Relaxed structures from a DFT study of SiH3(NiPr2) adsorbed on Ir(111), with a quarter layer of O in fcc hollows (2×2)

They can include metastable forms and reference structures, such as a clean host or a free molecule. Learned potentials proposed many of the starting structures, and made any amorphous part.

A slab (C6H17Ir64NO4Si), relaxed in r2SCAN+rVV10 with the first 32 atoms held:
93
Lattice="10.8437 0 0 -5.4218 9.3909 0 0 0 29" pbc="T T F"
Ir 0 1.565 5
Ir 2.711 1.565 5
Ir 5.422 1.565 5
Ir 8.133 1.565 5
Ir -1.355 3.913 5
Ir 1.355 3.913 5
Ir 4.066 3.913 5
Ir 6.777 3.913 5
Ir -2.711 6.261 5
Ir 0 6.261 5
Ir 2.711 6.261 5
Ir 5.422 6.261 5
Ir -4.066 8.608 5
Ir -1.355 8.608 5
Ir 1.355 8.608 5
Ir 4.066 8.608 5
Ir 1.355 0.783 7.213
Ir 4.066 0.783 7.213
Ir 6.777 0.783 7.213
Ir 9.488 0.783 7.213
Ir 0 3.13 7.213
Ir 2.711 3.13 7.213
Ir 5.422 3.13 7.213
Ir 8.133 3.13 7.213
Ir -1.355 5.478 7.213
Ir 1.355 5.478 7.213
Ir 4.066 5.478 7.213
Ir 6.777 5.478 7.213
Ir -2.711 7.826 7.213
Ir 0 7.826 7.213
Ir 2.711 7.826 7.213
Ir 5.422 7.826 7.213
Ir 1.36 2.343 9.389
Ir 4.075 2.346 9.38
Ir 6.783 2.336 9.409
Ir 9.487 2.346 9.383
Ir -2.702 4.69 9.375
Ir 0.002 4.695 9.384
Ir 2.716 4.697 9.381
Ir 5.423 4.691 9.378
Ir -4.064 7.044 9.38
Ir -1.345 7.043 9.4
Ir 4.063 7.044 9.4
Ir 1.36 7.058 9.399
Ir -2.704 9.381 9.385
Ir 0.009 9.386 9.386
Ir 2.706 9.382 9.395
Ir 5.424 9.382 9.38
Ir 0.065 1.593 11.626
Ir 2.644 1.597 11.623
Ir 5.445 1.633 11.627
Ir 8.118 1.625 11.638
Ir 1.357 3.823 11.621
Ir -1.351 3.913 11.56
Ir 4.068 3.915 11.556
Ir 6.778 3.889 11.617
Ir -2.664 6.282 11.631
Ir -0.061 6.288 11.626
Ir 2.773 6.291 11.629
Ir 5.378 6.286 11.632
Ir -1.363 8.534 11.631
Ir 4.082 8.549 11.624
Ir -4.062 8.603 11.555
Ir 1.356 8.576 11.785
H 6.761 0.71 12.662
O 4.023 0.786 12.831
O 1.358 5.424 12.813
O 9.538 0.79 12.853
O 6.78 5.488 12.869
Si 1.531 8.256 14.182
H 5.075 2.307 14.412
H 2.988 8.399 14.471
H 7.462 1.441 14.584
H 1.043 6.922 14.586
H -1.989 9.102 14.777
H -1.261 7.493 14.884
H 6.237 3.404 15.173
N 0.739 9.37 15.238
C 5.718 2.449 15.282
C 6.742 1.32 15.405
C -1.542 8.381 15.459
H 5.083 2.519 16.168
H -2.292 8.075 16.191
C -0.331 8.978 16.172
H 4.762 0.505 16.667
C 7.532 1.446 16.708
H 8.296 0.671 16.775
H 8.02 2.422 16.752
H 0.433 7.051 16.816
C 0.18 8.018 17.253
H 6.871 1.365 17.574
H 1.066 8.413 17.748
H -0.595 7.856 18.006

A slab (C6H17Ir64NO4Si), relaxed in r2SCAN+rVV10 with the first 32 atoms held:
93
Lattice="10.8437 0 0 -5.4218 9.3909 0 0 0 29" pbc="T T F"
Ir 0 1.565 5
Ir 2.711 1.565 5
Ir 5.422 1.565 5
Ir 8.133 1.565 5
Ir -1.355 3.913 5
Ir 1.355 3.913 5
Ir 4.066 3.913 5
Ir 6.777 3.913 5
Ir -2.711 6.261 5
Ir 0 6.261 5
Ir 2.711 6.261 5
Ir 5.422 6.261 5
Ir -4.066 8.608 5
Ir -1.355 8.608 5
Ir 1.355 8.608 5
Ir 4.066 8.608 5
Ir 1.355 0.783 7.213
Ir 4.066 0.783 7.213
Ir 6.777 0.783 7.213
Ir 9.488 0.783 7.213
Ir 0 3.13 7.213
Ir 2.711 3.13 7.213
Ir 5.422 3.13 7.213
Ir 8.133 3.13 7.213
Ir -1.355 5.478 7.213
Ir 1.355 5.478 7.213
Ir 4.066 5.478 7.213
Ir 6.777 5.478 7.213
Ir -2.711 7.826 7.213
Ir 0 7.826 7.213
Ir 2.711 7.826 7.213
Ir 5.422 7.826 7.213
Ir -1.356 2.348 9.382
Ir 1.36 2.345 9.393
Ir 4.075 2.345 9.386
Ir 6.782 2.339 9.398
Ir -2.705 4.691 9.375
Ir -0.002 4.696 9.381
Ir 2.716 4.697 9.378
Ir 5.42 4.693 9.379
Ir -4.065 7.046 9.378
Ir -1.346 7.043 9.397
Ir 4.061 7.046 9.41
Ir 1.358 7.051 9.392
Ir -2.705 9.384 9.386
Ir 0.016 9.381 9.39
Ir 2.707 9.385 9.392
Ir 5.423 9.386 9.378
Ir 0.061 1.605 11.625
Ir 2.638 1.606 11.628
Ir 5.475 1.605 11.626
Ir 8.073 1.607 11.626
Ir 1.351 3.844 11.627
Ir -1.358 3.912 11.556
Ir 4.066 3.912 11.558
Ir 6.773 3.864 11.629
Ir 2.762 6.248 11.628
Ir -2.672 6.286 11.627
Ir -0.067 6.283 11.623
Ir 5.398 6.272 11.619
Ir -1.363 8.538 11.626
Ir -4.067 8.608 11.557
Ir 4.104 8.56 11.64
Ir 1.33 8.619 11.789
H 2.671 7.869 12.676
O 4.032 0.794 12.826
O 9.506 0.834 12.838
O 1.315 5.439 12.852
O 6.785 5.472 12.869
Si 0.974 8.753 14.182
H 3.091 5.735 14.373
H 6.095 0.783 14.497
H -0.186 7.891 14.515
H 4.961 8.87 14.739
H 8.368 0.914 14.942
H 4.441 6.727 14.933
H 0.808 5.945 15.342
C 3.548 6.193 15.252
N 2.278 8.37 15.257
C 8.533 0.128 15.684
C 4.611 9.238 15.704
H -0.281 0.777 15.919
H 3.852 5.387 15.925
C 2.538 7.103 15.961
C 1.266 6.319 16.259
H 4.882 8.515 16.477
H 0.535 6.93 16.791
H 1.516 5.454 16.877
H 2.978 7.39 16.923
C 8.055 0.663 17.036
H 6.999 0.933 16.988
H 8.628 1.551 17.311
H 2.766 9.314 17.828

A slab (C6H17Ir64NO4Si), relaxed in r2SCAN+rVV10 with the first 32 atoms held:
93
Lattice="10.8437 0 0 -5.4218 9.3909 0 0 0 29" pbc="T T F"
Ir 0 1.565 5
Ir 2.711 1.565 5
Ir 5.422 1.565 5
Ir 8.133 1.565 5
Ir -1.355 3.913 5
Ir 1.355 3.913 5
Ir 4.066 3.913 5
Ir 6.777 3.913 5
Ir -2.711 6.261 5
Ir 0 6.261 5
Ir 2.711 6.261 5
Ir 5.422 6.261 5
Ir -4.066 8.608 5
Ir -1.355 8.608 5
Ir 1.355 8.608 5
Ir 4.066 8.608 5
Ir 1.355 0.783 7.213
Ir 4.066 0.783 7.213
Ir 6.777 0.783 7.213
Ir 9.488 0.783 7.213
Ir 0 3.13 7.213
Ir 2.711 3.13 7.213
Ir 5.422 3.13 7.213
Ir 8.133 3.13 7.213
Ir -1.355 5.478 7.213
Ir 1.355 5.478 7.213
Ir 4.066 5.478 7.213
Ir 6.777 5.478 7.213
Ir -2.711 7.826 7.213
Ir 0 7.826 7.213
Ir 2.711 7.826 7.213
Ir 5.422 7.826 7.213
Ir -1.351 2.35 9.382
Ir 1.359 2.345 9.397
Ir 4.071 2.35 9.382
Ir 6.783 2.346 9.398
Ir -2.702 4.691 9.378
Ir 0.002 4.691 9.382
Ir 2.719 4.691 9.38
Ir 5.422 4.69 9.381
Ir -4.063 7.045 9.387
Ir -1.353 7.041 9.396
Ir 1.36 7.045 9.383
Ir 4.071 7.041 9.397
Ir -5.415 9.386 9.383
Ir -2.712 9.386 9.392
Ir 0.008 9.387 9.378
Ir 2.711 9.387 9.382
Ir 0.059 1.605 11.631
Ir 2.647 1.609 11.629
Ir 5.49 1.605 11.63
Ir 8.074 1.602 11.635
Ir 1.356 3.848 11.633
Ir -1.353 3.913 11.56
Ir 4.069 3.912 11.56
Ir 6.78 3.85 11.633
Ir -2.65 6.287 11.625
Ir -0.057 6.293 11.63
Ir 2.768 6.293 11.633
Ir 5.358 6.291 11.629
Ir -1.349 8.535 11.625
Ir 4.059 8.539 11.627
Ir -4.067 8.607 11.586
Ir 1.356 8.608 11.563
O 4.074 0.789 12.817
O 9.491 0.783 12.833
O 1.359 5.476 12.838
O 6.778 5.484 12.838
H -3.855 8.508 13.732
H -1.894 8.197 14.328
H -0.406 6.228 14.541
H 5.429 8.905 14.499
H 2.838 1.111 14.73
C -4.466 8.392 14.663
H 6.203 7.323 14.795
H 0.476 8.562 14.777
H -2.074 5.84 15.004
H 1.227 1.642 15.218
C -1.192 6.426 15.274
C -1.515 7.916 15.318
C 2.104 1.07 15.536
H 4.941 0.42 15.59
C -0.255 8.744 15.573
C -3.71 9.017 15.841
H -0.821 6.072 16.242
N -2.584 8.198 16.286
H 2.533 1.547 16.418
H 0.202 8.468 16.526
H -4.422 9.036 16.676
H -3.226 6.073 17.836
Si -2.636 7.442 17.836
H -1.266 7.33 18.395
H -3.473 8.299 18.71

A slab (C6H17Ir64NO4Si), relaxed in r2SCAN+rVV10 with the first 32 atoms held:
93
Lattice="10.8437 0 0 -5.4218 9.3909 0 0 0 29" pbc="T T F"
Ir 0 1.565 5
Ir 2.711 1.565 5
Ir 5.422 1.565 5
Ir 8.133 1.565 5
Ir -1.355 3.913 5
Ir 1.355 3.913 5
Ir 4.066 3.913 5
Ir 6.777 3.913 5
Ir -2.711 6.261 5
Ir 0 6.261 5
Ir 2.711 6.261 5
Ir 5.422 6.261 5
Ir -4.066 8.608 5
Ir -1.355 8.608 5
Ir 1.355 8.608 5
Ir 4.066 8.608 5
Ir 1.355 0.783 7.213
Ir 4.066 0.783 7.213
Ir 6.777 0.783 7.213
Ir 9.488 0.783 7.213
Ir 0 3.13 7.213
Ir 2.711 3.13 7.213
Ir 5.422 3.13 7.213
Ir 8.133 3.13 7.213
Ir -1.355 5.478 7.213
Ir 1.355 5.478 7.213
Ir 4.066 5.478 7.213
Ir 6.777 5.478 7.213
Ir -2.711 7.826 7.213
Ir 0 7.826 7.213
Ir 2.711 7.826 7.213
Ir 5.422 7.826 7.213
Ir 0.007 0.005 9.378
Ir 2.71 0.003 9.379
Ir 8.133 0.003 9.381
Ir 6.788 2.346 9.402
Ir -1.345 2.361 9.396
Ir 1.353 2.353 9.43
Ir 4.065 2.35 9.38
Ir -2.696 4.69 9.387
Ir 0.003 4.68 9.415
Ir 2.71 4.686 9.385
Ir 5.424 4.684 9.39
Ir -4.058 7.039 9.378
Ir -1.358 7.035 9.409
Ir 1.356 7.034 9.382
Ir 4.08 7.043 9.4
Ir 0.004 9.389 9.377
Ir -0.008 6.297 11.543
Ir 2.73 6.287 11.543
Ir 0.021 1.532 11.597
Ir 2.691 1.55 11.611
Ir 5.461 1.579 11.628
Ir 8.071 1.569 11.627
Ir 6.757 3.849 11.626
Ir 4.053 3.93 11.555
Ir -2.68 6.298 11.627
Ir 5.381 6.295 11.631
Ir -4.064 8.605 11.563
Ir -1.355 8.563 11.627
Ir 1.359 8.566 11.556
Ir 4.075 8.559 11.626
Ir -1.366 3.898 11.753
Ir 1.397 3.928 11.769
O 4.093 0.77 12.888
O 9.44 0.752 12.884
O 6.761 5.473 12.863
H -1.923 3.807 13.246
H 2.124 4.136 13.182
Si 0.044 3.993 13.7
H 1.812 1.93 13.867
H -0.704 6.079 14.055
O -0.223 5.387 14.531
H 0.104 0.172 14.556
H -3.601 9.166 14.75
C 1.417 1.875 14.889
N 0.295 2.833 14.925
C 1.011 0.419 15.107
H 8.543 2.106 15.085
H 8.535 3.851 15.436
H 3.42 1.619 15.629
H 2.87 3.305 15.641
C 2.563 2.271 15.815
C 8.815 2.865 15.821
H 0.857 0.181 16.162
C -0.541 2.8 16.152
H -0.356 1.819 16.595
H 8.226 2.7 16.725
H -0.429 4.856 16.835
H 2.282 2.166 16.866
C -0.164 3.86 17.188
H 0.903 3.848 17.403
H -0.703 3.665 18.118

A slab (C6H17Ir64NO4Si), relaxed in r2SCAN+rVV10 with the first 32 atoms held:
93
Lattice="10.8437 0 0 -5.4218 9.3909 0 0 0 29" pbc="T T F"
Ir 0 1.565 5
Ir 2.711 1.565 5
Ir 5.422 1.565 5
Ir 8.133 1.565 5
Ir -1.355 3.913 5
Ir 1.355 3.913 5
Ir 4.066 3.913 5
Ir 6.777 3.913 5
Ir -2.711 6.261 5
Ir 0 6.261 5
Ir 2.711 6.261 5
Ir 5.422 6.261 5
Ir -4.066 8.608 5
Ir -1.355 8.608 5
Ir 1.355 8.608 5
Ir 4.066 8.608 5
Ir 1.355 0.783 7.213
Ir 4.066 0.783 7.213
Ir 6.777 0.783 7.213
Ir 9.488 0.783 7.213
Ir 0 3.13 7.213
Ir 2.711 3.13 7.213
Ir 5.422 3.13 7.213
Ir 8.133 3.13 7.213
Ir -1.355 5.478 7.213
Ir 1.355 5.478 7.213
Ir 4.066 5.478 7.213
Ir 6.777 5.478 7.213
Ir -2.711 7.826 7.213
Ir 0 7.826 7.213
Ir 2.711 7.826 7.213
Ir 5.422 7.826 7.213
Ir -1.351 2.35 9.382
Ir 1.361 2.346 9.398
Ir 4.071 2.349 9.382
Ir 6.781 2.345 9.398
Ir -2.703 4.691 9.38
Ir 0 4.69 9.382
Ir 2.72 4.69 9.378
Ir 5.424 4.691 9.382
Ir -4.062 7.045 9.383
Ir -1.351 7.041 9.397
Ir 1.359 7.045 9.387
Ir 4.069 7.041 9.395
Ir -5.414 9.386 9.378
Ir -2.711 9.387 9.382
Ir 0.007 9.386 9.383
Ir 2.709 9.386 9.392
Ir 0.067 1.603 11.631
Ir 2.652 1.602 11.635
Ir 5.481 1.605 11.631
Ir 8.07 1.608 11.63
Ir 1.358 3.849 11.633
Ir 6.778 3.848 11.634
Ir -1.353 3.911 11.56
Ir 4.069 3.912 11.56
Ir -2.654 6.293 11.633
Ir -0.064 6.291 11.629
Ir 2.771 6.286 11.623
Ir 5.365 6.293 11.629
Ir -1.363 8.538 11.627
Ir 4.072 8.534 11.625
Ir -4.066 8.608 11.562
Ir 1.355 8.606 11.585
O 4.068 0.782 12.833
O 9.496 0.785 12.82
O 1.356 5.483 12.838
O 6.78 5.477 12.839
H 1.567 8.504 13.739
H 3.505 8.044 14.319
H 4.89 5.996 14.503
H 0.034 8.964 14.522
C 0.953 8.396 14.669
H 8.367 1.006 14.785
H 0.72 7.335 14.773
H 5.896 8.272 14.765
H 3.207 5.689 14.973
C 4.119 6.226 15.243
H 6.793 1.611 15.302
C 3.874 7.731 15.304
H 10.43 0.175 15.586
C 7.638 0.982 15.596
C 5.176 8.489 15.562
C 1.745 8.945 15.862
H 4.478 5.845 16.204
N 2.825 8.053 16.281
H 8.098 1.407 16.489
H 5.619 8.184 16.514
H 1.036 8.979 16.698
H 2.087 5.936 17.8
Si 2.742 7.276 17.819
H 4.106 7.089 18.373
H 1.949 8.158 18.71

A slab (C6H17Ir64NO4Si), relaxed in r2SCAN+rVV10 with the first 32 atoms held:
93
Lattice="10.8437 0 0 -5.4218 9.3909 0 0 0 29" pbc="T T F"
Ir 0 1.565 5
Ir 2.711 1.565 5
Ir 5.422 1.565 5
Ir 8.133 1.565 5
Ir -1.355 3.913 5
Ir 1.355 3.913 5
Ir 4.066 3.913 5
Ir 6.777 3.913 5
Ir -2.711 6.261 5
Ir 0 6.261 5
Ir 2.711 6.261 5
Ir 5.422 6.261 5
Ir -4.066 8.608 5
Ir -1.355 8.608 5
Ir 1.355 8.608 5
Ir 4.066 8.608 5
Ir 1.355 0.783 7.213
Ir 4.066 0.783 7.213
Ir 6.777 0.783 7.213
Ir 9.488 0.783 7.213
Ir 0 3.13 7.213
Ir 2.711 3.13 7.213
Ir 5.422 3.13 7.213
Ir 8.133 3.13 7.213
Ir -1.355 5.478 7.213
Ir 1.355 5.478 7.213
Ir 4.066 5.478 7.213
Ir 6.777 5.478 7.213
Ir -2.711 7.826 7.213
Ir 0 7.826 7.213
Ir 2.711 7.826 7.213
Ir 5.422 7.826 7.213
Ir 1.358 2.346 9.397
Ir 4.071 2.349 9.382
Ir 6.781 2.345 9.398
Ir -1.352 2.35 9.382
Ir -2.703 4.691 9.379
Ir 0 4.691 9.38
Ir 2.72 4.691 9.378
Ir 5.423 4.691 9.383
Ir -4.062 7.045 9.382
Ir -1.35 7.042 9.396
Ir 1.361 7.045 9.388
Ir 4.07 7.042 9.398
Ir -5.414 9.386 9.379
Ir -2.711 9.387 9.381
Ir 0.011 9.385 9.389
Ir 2.712 9.387 9.391
Ir 0.055 1.598 11.634
Ir 2.642 1.604 11.632
Ir 5.481 1.609 11.629
Ir 8.074 1.609 11.631
Ir 1.354 3.845 11.632
Ir -1.353 3.914 11.561
Ir 4.068 3.911 11.559
Ir 6.779 3.852 11.634
Ir -2.658 6.291 11.629
Ir -0.062 6.291 11.621
Ir 2.778 6.287 11.626
Ir 5.368 6.293 11.636
Ir -1.361 8.536 11.626
Ir 4.077 8.538 11.63
Ir -4.063 8.608 11.56
Ir 1.361 8.607 11.595
O 4.056 0.789 12.821
O 9.483 0.78 12.835
O 1.357 5.477 12.831
O 6.78 5.479 12.845
H 1.481 8.856 13.609
H -1.027 6.444 14.285
H 1.333 7.251 14.431
H -0.71 8.734 14.542
C 1.369 8.324 14.605
H 5.914 1.508 14.689
H -2.664 8.348 14.965
H 2.285 8.585 15.145
H -2.01 5.345 15.244
C -1.158 6.029 15.289
C 0.098 8.853 15.265
H -0.261 5.46 15.541
C 5.638 0.947 15.586
H 4.688 1.335 15.957
H -3.549 7.213 15.974
C -2.703 7.903 15.964
H 6.406 1.123 16.342
C -1.416 7.149 16.296
N -0.265 8.057 16.437
H -2.888 8.697 16.689
H -1.552 6.688 17.284
H 1.428 6.447 17.76
Si 0.778 7.789 17.785
H 1.841 8.821 17.788
H -0.017 7.862 19.037

A slab (C6H17Ir64NO4Si), relaxed in r2SCAN+rVV10 with the first 32 atoms held:
93
Lattice="10.8437 0 0 -5.4218 9.3909 0 0 0 29" pbc="T T F"
Ir 0 1.565 5
Ir 2.711 1.565 5
Ir 5.422 1.565 5
Ir 8.133 1.565 5
Ir -1.355 3.913 5
Ir 1.355 3.913 5
Ir 4.066 3.913 5
Ir 6.777 3.913 5
Ir -2.711 6.261 5
Ir 0 6.261 5
Ir 2.711 6.261 5
Ir 5.422 6.261 5
Ir -4.066 8.608 5
Ir -1.355 8.608 5
Ir 1.355 8.608 5
Ir 4.066 8.608 5
Ir 1.355 0.783 7.213
Ir 4.066 0.783 7.213
Ir 6.777 0.783 7.213
Ir 9.488 0.783 7.213
Ir 0 3.13 7.213
Ir 2.711 3.13 7.213
Ir 5.422 3.13 7.213
Ir 8.133 3.13 7.213
Ir -1.355 5.478 7.213
Ir 1.355 5.478 7.213
Ir 4.066 5.478 7.213
Ir 6.777 5.478 7.213
Ir -2.711 7.826 7.213
Ir 0 7.826 7.213
Ir 2.711 7.826 7.213
Ir 5.422 7.826 7.213
Ir -1.352 2.349 9.382
Ir 1.359 2.344 9.395
Ir 6.781 2.347 9.396
Ir 4.071 2.351 9.38
Ir -2.702 4.691 9.379
Ir 0.001 4.691 9.382
Ir 2.719 4.691 9.379
Ir 5.422 4.692 9.382
Ir -4.062 7.045 9.391
Ir -1.352 7.041 9.398
Ir 1.36 7.044 9.383
Ir 4.071 7.041 9.398
Ir -5.412 9.384 9.389
Ir -2.71 9.386 9.388
Ir 0.009 9.386 9.378
Ir 2.712 9.387 9.382
Ir 0.061 1.607 11.625
Ir 2.653 1.604 11.62
Ir 5.481 1.601 11.631
Ir 8.064 1.607 11.631
Ir 6.776 3.849 11.634
Ir -1.353 3.911 11.56
Ir 1.356 3.852 11.628
Ir 4.067 3.911 11.561
Ir -2.645 6.288 11.631
Ir -0.055 6.291 11.636
Ir 2.764 6.29 11.634
Ir 5.355 6.291 11.632
Ir -1.345 8.537 11.626
Ir 4.059 8.535 11.629
Ir -4.062 8.605 11.594
Ir 1.358 8.608 11.559
O 4.071 0.781 12.828
O 9.477 0.79 12.817
O 1.356 5.475 12.846
O 6.778 5.484 12.834
H -4.18 8.416 13.659
H 2.236 2.372 14.26
H 0.296 1.051 14.493
H -2.856 9.333 14.472
C -3.788 8.802 14.649
H 4.376 8.357 14.714
H -0.237 2.995 14.8
H 2.695 3.808 15.167
H -3.596 7.901 15.238
C 0.559 0.313 15.254
C 2.494 2.737 15.259
H 3.404 2.228 15.582
C 4.722 8.912 15.59
C 0.091 3.266 15.808
H 0.31 4.336 15.792
H 9.343 0.187 15.915
C 1.339 2.486 16.226
N 1.075 1.05 16.405
H 4.918 8.185 16.383
H -0.734 3.086 16.499
H 1.644 2.859 17.212
H -3.871 8.279 17.818
Si 1.301 0.343 17.96
H 2.469 0.999 18.599
H 0.135 0.515 18.873

A slab (C6H17Ir64NO4Si), relaxed in r2SCAN+rVV10 with the first 32 atoms held:
93
Lattice="10.8437 0 0 -5.4218 9.3909 0 0 0 29" pbc="T T F"
Ir 0 1.565 5
Ir 2.711 1.565 5
Ir 5.422 1.565 5
Ir 8.133 1.565 5
Ir -1.355 3.913 5
Ir 1.355 3.913 5
Ir 4.066 3.913 5
Ir 6.777 3.913 5
Ir -2.711 6.261 5
Ir 0 6.261 5
Ir 2.711 6.261 5
Ir 5.422 6.261 5
Ir -4.066 8.608 5
Ir -1.355 8.608 5
Ir 1.355 8.608 5
Ir 4.066 8.608 5
Ir 1.355 0.783 7.213
Ir 4.066 0.783 7.213
Ir 6.777 0.783 7.213
Ir 9.488 0.783 7.213
Ir 0 3.13 7.213
Ir 2.711 3.13 7.213
Ir 5.422 3.13 7.213
Ir 8.133 3.13 7.213
Ir -1.355 5.478 7.213
Ir 1.355 5.478 7.213
Ir 4.066 5.478 7.213
Ir 6.777 5.478 7.213
Ir -2.711 7.826 7.213
Ir 0 7.826 7.213
Ir 2.711 7.826 7.213
Ir 5.422 7.826 7.213
Ir 0.007 0.005 9.378
Ir 2.71 0.003 9.379
Ir 8.133 0.003 9.381
Ir 6.788 2.346 9.402
Ir -1.345 2.361 9.396
Ir 1.352 2.353 9.43
Ir 4.065 2.35 9.38
Ir -2.696 4.69 9.388
Ir 0.003 4.68 9.415
Ir 2.71 4.686 9.385
Ir 5.424 4.684 9.39
Ir -4.058 7.039 9.378
Ir -1.358 7.035 9.409
Ir 1.356 7.034 9.382
Ir 4.08 7.043 9.4
Ir 0.004 9.389 9.377
Ir -0.008 6.297 11.543
Ir 2.73 6.287 11.543
Ir 0.021 1.532 11.597
Ir 2.691 1.55 11.611
Ir 5.46 1.579 11.628
Ir 8.071 1.569 11.627
Ir 6.757 3.85 11.626
Ir 4.053 3.93 11.555
Ir -2.68 6.298 11.627
Ir 5.381 6.295 11.631
Ir -4.065 8.605 11.563
Ir -1.355 8.563 11.627
Ir 1.359 8.566 11.556
Ir 4.075 8.559 11.626
Ir -1.367 3.898 11.754
Ir 1.397 3.928 11.77
O 4.093 0.77 12.889
O 9.44 0.753 12.884
O 6.761 5.473 12.863
H -1.921 3.806 13.248
H 2.129 4.131 13.18
Si 0.045 4.003 13.7
H 1.787 1.918 13.864
H -0.707 6.089 14.047
O -0.221 5.401 14.524
H 0.06 0.191 14.585
H -3.649 9.159 14.76
C 1.402 1.875 14.89
N 0.295 2.851 14.931
C 0.978 0.428 15.123
H 8.538 2.152 15.127
H 8.553 3.9 15.46
H 3.409 1.595 15.611
H 2.886 3.289 15.615
C 2.564 2.261 15.801
C 8.825 2.916 15.852
H 0.833 0.199 16.182
C -0.528 2.838 16.168
H -0.348 1.859 16.618
H 8.245 2.766 16.765
H -0.383 4.898 16.833
H 2.293 2.169 16.855
C -0.126 3.902 17.19
H 0.943 3.878 17.393
H -0.655 3.721 18.129

A slab (C6H17Ir64NO4Si), relaxed in r2SCAN+rVV10 with the first 32 atoms held:
93
Lattice="10.8437 0 0 -5.4218 9.3909 0 0 0 29" pbc="T T F"
Ir 0 1.565 5
Ir 2.711 1.565 5
Ir 5.422 1.565 5
Ir 8.133 1.565 5
Ir -1.355 3.913 5
Ir 1.355 3.913 5
Ir 4.066 3.913 5
Ir 6.777 3.913 5
Ir -2.711 6.261 5
Ir 0 6.261 5
Ir 2.711 6.261 5
Ir 5.422 6.261 5
Ir -4.066 8.608 5
Ir -1.355 8.608 5
Ir 1.355 8.608 5
Ir 4.066 8.608 5
Ir 1.355 0.783 7.213
Ir 4.066 0.783 7.213
Ir 6.777 0.783 7.213
Ir 9.488 0.783 7.213
Ir 0 3.13 7.213
Ir 2.711 3.13 7.213
Ir 5.422 3.13 7.213
Ir 8.133 3.13 7.213
Ir -1.355 5.478 7.213
Ir 1.355 5.478 7.213
Ir 4.066 5.478 7.213
Ir 6.777 5.478 7.213
Ir -2.711 7.826 7.213
Ir 0 7.826 7.213
Ir 2.711 7.826 7.213
Ir 5.422 7.826 7.213
Ir -1.348 2.342 9.38
Ir 1.363 2.34 9.395
Ir 4.072 2.345 9.378
Ir 6.785 2.342 9.395
Ir -2.703 4.695 9.379
Ir 0.001 4.694 9.38
Ir 2.72 4.69 9.373
Ir 5.424 4.691 9.378
Ir -4.058 7.048 9.386
Ir 1.355 7.047 9.384
Ir 4.072 7.039 9.398
Ir -1.351 7.051 9.437
Ir -5.412 9.383 9.369
Ir -2.707 9.386 9.394
Ir -0.005 9.385 9.394
Ir 2.708 9.382 9.385
Ir 0.07 1.588 11.626
Ir 2.656 1.609 11.619
Ir 5.5 1.617 11.618
Ir 8.082 1.588 11.628
Ir 1.363 3.837 11.629
Ir 6.784 3.842 11.63
Ir -1.348 3.889 11.561
Ir 4.072 3.909 11.55
Ir -2.67 6.21 11.633
Ir -0.008 6.224 11.616
Ir 2.772 6.286 11.63
Ir 5.367 6.275 11.633
Ir 4.074 8.531 11.623
Ir -4.08 8.611 11.587
Ir 1.365 8.605 11.573
Ir -1.299 8.503 11.824
H -2.821 7.91 12.649
O 9.498 0.776 12.835
O 4.09 0.908 12.853
O 1.411 5.433 12.863
O 6.738 5.427 12.874
Si -0.662 8.061 14.136
H -0.326 6.63 14.339
H -4.574 7.96 14.409
H 0.535 8.906 14.387
H 2.733 1.746 14.562
H -2.612 6.478 14.689
H 1.362 0.69 14.904
N -1.952 8.371 15.226
C 2.226 1.183 15.346
C -4.322 7.517 15.378
H 4.968 1.342 15.518
H 5.956 6.589 15.473
C -2.833 7.206 15.479
C 3.195 0.196 16.009
H 1.866 1.898 16.091
H -4.653 8.198 16.165
C 4.475 0.924 16.398
H -1.439 6.257 16.839
C -2.492 6.539 16.811
H 5.176 0.26 16.907
H -3.096 5.639 16.947
H -2.699 9.235 16.933
H 4.234 1.755 17.064
H -2.694 7.204 17.654
